Relaxed structures: P63/mmc C(0001) on I4/mmm SnF4(001)

10 cells of C(0001) on 3 of SnF4(001), with [1-100] along [100]; the film is strained by −0.7% and −4.5% in the plane and −0.6% along its normal. The learned potential PET-MAD placed the film on the substrate, for up to three pairs of terminations. DFT then relaxed up to 6 Å on each side of the interface, with the rest of the substrate held and the rest of the film rigid, and the same atoms of each slab alone.

The interface (C80F60Sn15), relaxed in r2SCAN+rVV10:
155
Lattice="4.0647 0 0 0 12.1941 0 0 0 46.08" pbc="T T F"
F 4.053 0 6.822
F 4.053 4.065 6.822
F 4.053 8.13 6.822
F 4.063 2.03 8.684
F 2.028 4.061 8.685
Sn 4.061 4.061 8.699
F 4.063 6.095 8.684
F 2.028 8.126 8.685
Sn 4.061 8.126 8.699
F 4.063 10.159 8.684
F 2.028 12.191 8.685
Sn 4.061 12.19 8.699
F 4.061 0.003 10.59
F 4.061 4.067 10.59
F 4.061 8.132 10.59
F 2.03 2.034 10.723
F 2.03 6.099 10.723
F 2.03 10.163 10.723
F 2.032 0 12.614
F 0 2.032 12.614
Sn 2.032 2.032 12.614
F 2.032 4.065 12.614
F 0 6.097 12.614
Sn 2.032 6.097 12.614
F 2.032 8.129 12.614
F 0 10.162 12.614
Sn 2.032 10.162 12.614
F 0 0 14.517
F 2.032 2.032 14.514
F 0 4.065 14.517
F 2.032 6.097 14.514
F 0 8.129 14.517
F 2.032 10.162 14.514
Sn 0 0 16.417
F 2.032 0 16.417
F 0 2.032 16.417
Sn 0 4.065 16.417
F 2.032 4.065 16.417
F 0 6.097 16.417
Sn 0 8.129 16.417
F 2.032 8.129 16.417
F 0 10.162 16.417
F 0 0 18.317
F 2.032 2.032 18.32
F 0 4.065 18.317
F 2.032 6.097 18.32
F 0 8.129 18.317
F 2.032 10.162 18.32
F 2.032 0 20.22
F 0 2.032 20.22
Sn 2.032 2.032 20.22
F 2.032 4.065 20.22
F 0 6.097 20.22
Sn 2.032 6.097 20.22
F 2.032 8.129 20.22
F 0 10.162 20.22
Sn 2.032 10.162 20.22
F 2.034 2.036 22.121
F 2.033 6.101 22.121
F 2.031 10.166 22.121
F 4.056 4.058 22.162
F 4.063 8.125 22.155
F 4.06 12.188 22.159
Sn 4.063 4.063 24.047
Sn 4.062 8.127 24.041
Sn 4.06 12.192 24.045
F 4.06 2.031 24.119
F 2.03 4.061 24.118
F 4.062 6.095 24.109
F 2.029 8.125 24.103
F 4.061 10.159 24.104
F 2.027 12.192 24.109
F 0.001 4.068 25.932
F 4.061 8.13 25.927
F 4.058 12.185 25.931
C 0.767 0.68 28.798
C 3.468 0.678 28.801
C 1.434 1.9 28.797
C 2.8 1.897 28.797
C 0.765 3.118 28.798
C 3.465 3.118 28.798
C 1.434 4.337 28.792
C 2.798 4.337 28.795
C 0.766 5.557 28.792
C 3.466 5.556 28.793
C 1.433 6.777 28.796
C 2.798 6.775 28.795
C 0.764 7.996 28.801
C 3.465 7.995 28.803
C 1.434 9.214 28.793
C 2.8 9.215 28.794
C 0.767 10.434 28.788
C 3.467 10.435 28.788
C 1.433 11.654 28.792
C 2.798 11.654 28.793
C 0.88 0.688 32.156
C 2.244 0.691 32.157
C 0.213 1.908 32.157
C 2.914 1.909 32.156
C 0.88 3.129 32.157
C 2.244 3.127 32.157
C 0.21 4.347 32.156
C 2.91 4.348 32.157
C 0.879 5.566 32.156
C 2.243 5.568 32.156
C 0.21 6.785 32.157
C 2.91 6.788 32.156
C 0.877 8.006 32.156
C 2.241 8.007 32.156
C 0.208 9.225 32.156
C 2.908 9.227 32.156
C 0.876 10.444 32.156
C 2.24 10.446 32.155
C 0.21 11.664 32.156
C 2.911 11.665 32.156
C 0.697 0.688 35.497
C 3.397 0.689 35.497
C 1.365 1.908 35.497
C 2.73 1.908 35.497
C 0.697 3.127 35.497
C 3.397 3.127 35.497
C 1.365 4.347 35.497
C 2.73 4.347 35.497
C 0.697 5.566 35.497
C 3.397 5.566 35.497
C 1.365 6.785 35.497
C 2.73 6.785 35.497
C 0.697 8.005 35.497
C 3.397 8.005 35.497
C 1.365 9.224 35.497
C 2.73 9.224 35.497
C 0.697 10.444 35.497
C 3.397 10.444 35.497
C 1.365 11.663 35.497
C 2.73 11.663 35.497
C 0.72 0.681 39.072
C 2.085 0.681 39.071
C 0.053 1.901 39.071
C 2.752 1.901 39.072
C 0.72 3.12 39.072
C 2.085 3.12 39.071
C 0.053 4.34 39.071
C 2.752 4.34 39.072
C 0.72 5.559 39.072
C 2.085 5.559 39.071
C 0.053 6.779 39.071
C 2.752 6.779 39.072
C 0.72 7.998 39.072
C 2.085 7.998 39.071
C 0.053 9.217 39.071
C 2.752 9.217 39.072
C 0.72 10.437 39.072
C 2.085 10.437 39.071
C 0.053 11.656 39.071
C 2.752 11.656 39.072
